Relaxed crystal structures

ThAu2Al2 (P4/nmm), relaxed in r2SCAN:
{"group": "P4/nmm", "origin": 2, "cell": {"a": 4.391, "c": 10.435}, "sites": [["Th", "2c", 0.25, 0.25, 0.2475], ["Au", "2a", 0.75, 0.25, 0], ["Au", "2c", 0.25, 0.25, 0.63], ["Al", "2b", 0.75, 0.25, 0.5], ["Al", "2c", 0.25, 0.25, 0.8694]]}

SrAu2Al2 (P4/nmm), relaxed in r2SCAN:
{"group": "P4/nmm", "origin": 2, "cell": {"a": 4.495, "c": 10.505}, "sites": [["Sr", "2c", 0.25, 0.25, 0.2493], ["Au", "2a", 0.75, 0.25, 0], ["Au", "2c", 0.25, 0.25, 0.6287], ["Al", "2b", 0.75, 0.25, 0.5], ["Al", "2c", 0.25, 0.25, 0.8749]]}

SrAu2Ge2 (P4/nmm), relaxed in r2SCAN:
{"group": "P4/nmm", "origin": 2, "cell": {"a": 4.493, "c": 10.657}, "sites": [["Sr", "2c", 0.25, 0.25, 0.2461], ["Au", "2a", 0.75, 0.25, 0], ["Au", "2c", 0.25, 0.25, 0.63], ["Ge", "2b", 0.75, 0.25, 0.5], ["Ge", "2c", 0.25, 0.25, 0.8692]]}

SrAu2Si2 (P4/nmm), relaxed in r2SCAN:
{"group": "P4/nmm", "origin": 2, "cell": {"a": 4.394, "c": 10.328}, "sites": [["Sr", "2c", 0.25, 0.25, 0.2506], ["Au", "2a", 0.75, 0.25, 0], ["Au", "2c", 0.25, 0.25, 0.6254], ["Si", "2b", 0.75, 0.25, 0.5], ["Si", "2c", 0.25, 0.25, 0.8684]]}

BaAu2Sb2 (P4/nmm), relaxed in r2SCAN:
{"group": "P4/nmm", "origin": 2, "cell": {"a": 4.965, "c": 10.91}, "sites": [["Ba", "2c", 0.25, 0.25, 0.2395], ["Au", "2a", 0.75, 0.25, 0], ["Au", "2c", 0.25, 0.25, 0.6259], ["Sb", "2b", 0.75, 0.25, 0.5], ["Sb", "2c", 0.25, 0.25, 0.8749]]}

Au2Be3 (I4/mmm), relaxed in r2SCAN:
{"group": "I4/mmm", "cell": {"a": 3.14, "c": 12.601}, "sites": [["Be", "2a", 0, 0, 0], ["Be", "4d", 0, 0.5, 0.25], ["Au", "4e", 0, 0, 0.3914]]}

AuBe (P213), relaxed in r2SCAN:
{"group": "P2_13", "cell": {"a": 4.687}, "sites": [["Au", "4a", 0.8451, 0.8451, 0.8451], ["Be", "4a", 0.1538, 0.1538, 0.1538]]}

Au2Be2Pb (I4/mmm), relaxed in r2SCAN:
{"group": "I4/mmm", "cell": {"a": 3.504, "c": 14.017}, "sites": [["Pb", "2a", 0, 0, 0], ["Be", "4d", 0, 0.5, 0.25], ["Au", "4e", 0, 0, 0.3593]]}

SrAuSi3 (P4/nmm), relaxed in r2SCAN:
{"group": "P4/nmm", "origin": 2, "cell": {"a": 4.453, "c": 9.832}, "sites": [["Sr", "2c", 0.25, 0.25, 0.2507], ["Si", "2a", 0.75, 0.25, 0], ["Au", "2c", 0.25, 0.25, 0.6291], ["Si", "2b", 0.75, 0.25, 0.5], ["Si", "2c", 0.25, 0.25, 0.8862]]}

BaAuPb3 (P4/nmm), relaxed in r2SCAN:
{"group": "P4/nmm", "origin": 2, "cell": {"a": 5.259, "c": 11.602}, "sites": [["Ba", "2c", 0.25, 0.25, 0.2654], ["Pb", "2a", 0.75, 0.25, 0], ["Au", "2c", 0.25, 0.25, 0.6064], ["Pb", "2b", 0.75, 0.25, 0.5], ["Pb", "2c", 0.25, 0.25, 0.8478]]}

SrAuSn3 (P4/nmm), relaxed in r2SCAN:
{"group": "P4/nmm", "origin": 2, "cell": {"a": 5.038, "c": 11.093}, "sites": [["Sr", "2c", 0.25, 0.25, 0.2722], ["Sn", "2a", 0.75, 0.25, 0], ["Au", "2c", 0.25, 0.25, 0.6139], ["Sn", "2b", 0.75, 0.25, 0.5], ["Sn", "2c", 0.25, 0.25, 0.8563]]}

SrAuSn3 (P4/nmm), relaxed in PBEsol:
{"group": "P4/nmm", "origin": 2, "cell": {"a": 5.016, "c": 10.924}, "sites": [["Sr", "2c", 0.25, 0.25, 0.2692], ["Sn", "2a", 0.75, 0.25, 0], ["Au", "2c", 0.25, 0.25, 0.6122], ["Sn", "2b", 0.75, 0.25, 0.5], ["Sn", "2c", 0.25, 0.25, 0.8558]]}

Au2BeGaPb (P4/nmm), relaxed in r2SCAN:
{"group": "P4/nmm", "origin": 2, "cell": {"a": 3.938, "c": 12.155}, "sites": [["Be", "2a", 0.75, 0.25, 0], ["Ga", "2b", 0.75, 0.25, 0.5], ["Au", "2c", 0.25, 0.25, 0.1107], ["Au", "2c", 0.25, 0.25, 0.3567], ["Pb", "2c", 0.25, 0.25, 0.7708]]}

CaAu2BeGa (P4/nmm), relaxed in r2SCAN:
{"group": "P4/nmm", "origin": 2, "cell": {"a": 4.176, "c": 10.753}, "sites": [["Be", "2a", 0.75, 0.25, 0], ["Ga", "2b", 0.75, 0.25, 0.5], ["Au", "2c", 0.25, 0.25, 0.0987], ["Au", "2c", 0.25, 0.25, 0.3553], ["Ca", "2c", 0.25, 0.25, 0.7658]]}

SrAu2GaSi (P4/nmm), relaxed in r2SCAN:
{"group": "P4/nmm", "origin": 2, "cell": {"a": 4.448, "c": 10.703}, "sites": [["Si", "2a", 0.75, 0.25, 0], ["Ga", "2b", 0.75, 0.25, 0.5], ["Au", "2c", 0.25, 0.25, 0.1098], ["Au", "2c", 0.25, 0.25, 0.3751], ["Sr", "2c", 0.25, 0.25, 0.7569]]}

CaAu2Ge2 (P4/nmm), relaxed in r2SCAN:
{"group": "P4/nmm", "origin": 2, "cell": {"a": 4.376, "c": 10.762}, "sites": [["Ca", "2c", 0.25, 0.25, 0.2402], ["Au", "2a", 0.75, 0.25, 0], ["Au", "2c", 0.25, 0.25, 0.6363], ["Ge", "2b", 0.75, 0.25, 0.5], ["Ge", "2c", 0.25, 0.25, 0.8664]]}

CaAu2Ge2 (P4/nmm), relaxed in LDA:
{"group": "P4/nmm", "origin": 2, "cell": {"a": 4.295, "c": 10.638}, "sites": [["Ca", "2c", 0.25, 0.25, 0.2391], ["Au", "2a", 0.75, 0.25, 0], ["Au", "2c", 0.25, 0.25, 0.6367], ["Ge", "2b", 0.75, 0.25, 0.5], ["Ge", "2c", 0.25, 0.25, 0.866]]}

BaAuSn3 (P4/nmm), relaxed in r2SCAN:
{"group": "P4/nmm", "origin": 2, "cell": {"a": 5.117, "c": 11.053}, "sites": [["Ba", "2c", 0.25, 0.25, 0.264], ["Sn", "2a", 0.75, 0.25, 0], ["Au", "2c", 0.25, 0.25, 0.6108], ["Sn", "2b", 0.75, 0.25, 0.5], ["Sn", "2c", 0.25, 0.25, 0.8585]]}
